Relaxed point defects in HgCd2S3 (Cc)

Each is one defect in a periodic cell, named by the atoms that it adds and removes. Nearby atoms may have rearranged, and its site needn't be the most stable one. Unless it was free, the lattice is the bulk crystal's, which may come from another functional.

O in place of one S atom (Cd16Hg8OS23, charge +2), loosely relaxed in r2SCAN+rVV10:
48
Lattice="5.9931 -6.2182 -6.7756 5.9931 6.2182 -6.7756 8.3714 -6.2182 6.7745" pbc="T T T"
Hg 10.512 -1.101 -9.937
S 13.035 -1.124 -9.335
S 9.489 1.082 -9.273
S 9.45 -3.264 -9.209
Hg 13.399 -5.149 -6.844
Cd 6.06 -1.072 -6.817
Cd 13.2 -0.892 -6.812
Cd 6.045 3.164 -6.782
Cd 9.793 -3.191 -6.701
Hg 9.481 1.066 -6.703
S 12.206 -3.052 -6.074
S 8.447 -1.167 -5.988
S 8.431 3.271 -5.953
S 15.749 -5.187 -5.935
S 11.926 1.052 -5.893
O 9.678 -5.18 -5.491
S 10.329 -5.19 -3.953
Hg 11.899 -7.393 -3.623
Cd 11.897 -3.082 -3.592
Hg 8.406 -0.999 -3.452
Cd 15.505 -5.198 -3.425
Cd 11.898 1.022 -3.365
Cd 8.379 3.132 -3.436
Cd 15.434 -9.262 -3.3
Cd 4.631 -3.029 -3.268
Cd 4.826 1.011 -3.322
Cd 8.024 -5.184 -3.043
S 7.068 -3.011 -2.56
S 7.225 1.059 -2.608
S 10.737 -9.312 -2.512
S 14.226 -7.192 -2.548
S 14.189 -3.233 -2.518
S 10.781 -1.1 -2.53
S 3.47 -0.937 -2.441
Hg 13.719 -11.408 -0.036
Cd 10.769 -9.239 0.021
Cd 7.224 -3.231 -0.032
Cd 10.786 -1.121 -0.001
Cd 3.797 -0.949 0.066
Hg 10.925 -5.213 0.681
S 6.224 -1.058 0.66
S 9.55 -7.239 0.93
S 13.357 -5.184 0.901
S 9.579 -3.14 0.907
S 13.148 -9.221 0.953
S 13.143 -1.125 0.989
Hg 9.393 -7.359 3.562
S 8.303 -5.164 4.299

O in place of one S atom (Cd16Hg8OS23, charge +1, atomic moments summing to 0.6 μB), loosely relaxed in r2SCAN+rVV10:
48
Lattice="5.9931 -6.2182 -6.7756 5.9931 6.2182 -6.7756 8.3714 -6.2182 6.7745" pbc="T T T"
Cd 14.381 -2.987 -10.131
Hg 10.685 -0.995 -10.021
S 9.564 -3.211 -9.294
S 9.566 1.152 -9.325
S 13.049 -1.116 -9.052
Hg 13.17 -5.137 -6.945
Cd 9.891 -2.541 -6.941
Hg 9.521 1.492 -6.689
Cd 6.008 3.23 -6.726
Cd 13.268 -1.042 -6.54
S 15.555 -5.088 -5.965
S 8.438 -0.812 -5.971
S 12.019 1.061 -5.905
S 12.007 -3.149 -5.834
S 8.027 4.492 -5.627
O 7.764 -6.353 -5.421
Cd 4.884 -3.155 -3.564
Hg 11.996 -7.307 -3.488
Cd 8.268 -5.439 -3.403
Cd 15.561 -5.146 -3.439
Hg 8.445 -1.106 -3.406
Cd 4.856 1.025 -3.436
Cd 12.032 1.035 -3.388
Cd 11.942 -3.153 -3.286
S 10.704 -5.264 -2.676
S 7.266 -3.232 -2.679
S 3.711 -1.088 -2.662
S 7.269 1.065 -2.698
S 10.789 -9.351 -2.584
S 14.413 -7.242 -2.631
S 14.355 -3.136 -2.477
S 10.831 -1.026 -2.522
Cd 4.039 -1.812 -0.308
Hg 14.009 -11.605 -0.06
Cd 14.453 -7.194 -0.116
Hg 10.898 -5.207 -0.118
Cd 7.342 -3.237 -0.115
Cd 10.864 -9.312 -0.045
Cd 10.58 -1.013 -0.003
S 13.312 -9.307 0.704
S 6.189 -1.112 0.722
S 13.293 -5.141 0.802
S 9.657 -3.191 0.844
S 9.709 -7.257 0.856
S 12.932 -1.113 0.964
Hg 9.611 -7.344 3.411
Cd 9.556 -3.129 3.377
S 8.45 -5.228 4.255

O in place of one S atom (Cd32Hg16OS47), relaxed in r2SCAN+rVV10:
96
Lattice="14.3645 0 -0.0011 -2.402 12.4365 6.7753 -2.402 -12.4365 6.7753" pbc="T T T"
S 5.974 -1.024 0.827
S 13.165 -1.05 0.846
S 9.615 1.039 0.86
S 2.387 1.085 0.937
Cd -1.194 -5.18 3.394
Cd 5.967 -5.16 3.376
Cd 9.557 -3.075 3.386
Cd 2.377 -3.037 3.411
Hg -1.196 -1.045 3.414
Hg 5.942 -0.975 3.383
Cd 9.641 1.059 3.394
Cd 6.004 3.101 3.382
Hg 9.668 5.139 3.386
Cd 2.242 1.295 3.485
Cd -0.912 3.114 3.48
Hg 2.287 4.99 3.455
S 11.978 -7.252 4.245
S 4.799 -7.249 4.221
S 1.201 -5.158 4.223
S 8.361 -5.151 4.215
S 4.77 -3.095 4.241
S 11.945 -3.123 4.243
S 8.376 -0.989 4.23
S 1.216 -0.933 4.247
S 4.688 1.1 4.217
S 12.041 1.107 4.221
S 8.377 3.088 4.246
S 4.726 5.123 4.244
S 12.065 5.127 4.249
S 1.179 7.18 4.232
S 8.362 7.207 4.204
O 1.166 3.083 4.254
Cd 1.195 3.114 6.475
Cd 1.199 -9.34 6.747
Hg -2.392 -11.392 6.767
Hg 4.818 -11.381 6.756
Cd 8.421 -9.328 6.797
Cd 4.786 -7.259 6.754
Cd 11.946 -7.26 6.769
Hg 1.173 -5.233 6.799
Hg 8.38 -5.169 6.769
Cd -2.402 -3.107 6.776
Cd 4.772 -3.115 6.773
Cd 1.163 -1.046 6.778
Cd 8.36 -1.033 6.76
Hg -2.393 1.025 6.779
Hg 4.797 1.043 6.771
Cd 8.377 3.109 6.777
Cd 4.769 5.178 6.778
Cd 11.955 5.186 6.777
Hg 1.165 7.29 6.799
Hg 8.371 7.265 6.758
Cd 4.771 9.335 6.771
Cd 11.96 9.325 6.775
Cd 8.38 11.394 6.773
Cd 1.167 11.461 6.803
S 0.007 5.126 7.534
S 3.577 -9.308 7.623
S 7.177 -7.269 7.604
S 3.591 -5.197 7.63
S 10.782 -5.178 7.635
S -0.024 -3.11 7.641
S 7.156 -3.088 7.63
S 3.563 -1.05 7.602
S 10.749 -1.046 7.615
S 7.186 1.04 7.641
S 0.037 1.089 7.56
S 3.509 3.123 7.565
S 10.753 3.122 7.632
S 7.156 5.17 7.612
S 3.588 7.261 7.624
S 10.777 7.251 7.635
S 7.156 9.345 7.628
S -0.026 9.376 7.645
S 10.797 -9.312 7.707
S -0.044 -7.319 7.664
Cd -0.009 1.035 10.099
Cd 3.563 3.11 10.106
Hg 0.003 5.18 10.094
Cd 3.544 -5.251 10.162
Cd 10.75 -5.186 10.167
Cd -0.02 -3.168 10.181
Cd 7.156 -3.143 10.162
Hg -3.574 -1.051 10.18
Hg 3.578 -1.067 10.152
Cd 7.151 1.028 10.172
Cd 10.761 3.109 10.16
Hg 7.161 5.176 10.167
S 2.371 -3.164 11.015
S 9.545 -3.137 11.019
S 5.985 -1.061 11.019
S -1.17 -1.046 11.029
S 2.373 1.04 10.974
S 9.552 1.04 10.997
S -1.212 3.091 10.994
S 5.943 3.089 11.028
